Relaxed point defects in Hf2ZnN (Cmcm)

Each is one defect in a periodic cell, named by the atoms that it adds and removes. Nearby atoms may have rearranged, and its site needn't be the most stable one. Unless it was free, the lattice is the bulk crystal's, which may come from another functional.

One Zn vacancy (Hf24N12Zn11), relaxed in r2SCAN:
47
Lattice="3.2271 0 -8.7515 -1.6136 -8.4753 4.3757 -9.6814 0 0" pbc="T T T"
Zn -4.847 -0.652 -7.662
Zn -1.614 -0.654 -7.658
Zn 1.62 -0.652 -7.653
Hf -6.454 -4.959 -5.464
Hf -3.229 -4.94 -5.465
Hf 0.001 -4.942 -5.475
N -4.845 -3.363 -5.475
N -1.613 -3.36 -5.469
N 1.614 -3.333 -5.451
Hf -6.445 -1.815 -5.472
Hf -3.229 -1.812 -5.518
Hf -0.012 -1.81 -5.488
Hf -8.068 -6.651 -3.282
Hf -4.85 -6.655 -3.257
Hf -1.605 -6.655 -3.307
N -6.446 -5.089 -3.272
N -3.227 -5.111 -3.282
N -0.009 -5.089 -3.291
Hf -8.068 -3.551 -3.282
Hf -4.851 -3.514 -3.283
Hf -1.603 -3.514 -3.281
Zn -4.706 -0.667 -3.28
Zn -1.748 -0.667 -3.284
Zn -6.502 -7.82 -1.091
Zn -3.189 -7.82 -1.095
Zn 0.004 -7.831 -1.084
Hf 0 -4.959 -1.1
Hf -6.456 -4.942 -1.089
Hf -3.225 -4.94 -1.099
N -4.841 -3.36 -1.095
N -1.609 -3.363 -1.088
N -8.069 -3.333 -1.112
Hf -6.443 -1.81 -1.075
Hf -0.009 -1.815 -1.091
Hf -3.225 -1.812 -1.045
Hf -8.099 -6.704 1.097
Hf -4.841 -6.657 1.094
Hf -1.583 -6.704 1.091
N -9.681 -5.119 1.094
N -6.471 -5.14 1.099
N -3.211 -5.14 1.089
Hf -8.074 -3.548 1.089
Hf -4.841 -3.544 1.094
Hf -1.608 -3.548 1.099
Zn -9.685 -7.831 3.272
Zn -6.492 -7.82 3.283
Zn -3.179 -7.82 3.279
